Relaxed crystal structures

YTiB4 (Cmmm), relaxed in r2SCAN:
{"group": "Cmmm", "cell": {"a": 7.478, "b": 9.519, "c": 3.573}, "sites": [["Y", "4i", 0, 0.303, 0], ["Ti", "4g", 0.1713, 0, 0], ["B", "4h", 0.3775, 0, 0.5], ["B", "8q", 0.2244, 0.1585, 0.5], ["B", "4j", 0, 0.0925, 0.5]]}

YBeB4 (Cmmm), relaxed in r2SCAN:
{"group": "Cmmm", "cell": {"a": 7.228, "b": 9.28, "c": 3.383}, "sites": [["Y", "4i", 0, 0.301, 0], ["Be", "4g", 0.1734, 0, 0], ["B", "4h", 0.3742, 0, 0.5], ["B", "8q", 0.222, 0.1565, 0.5], ["B", "4j", 0, 0.0897, 0.5]]}
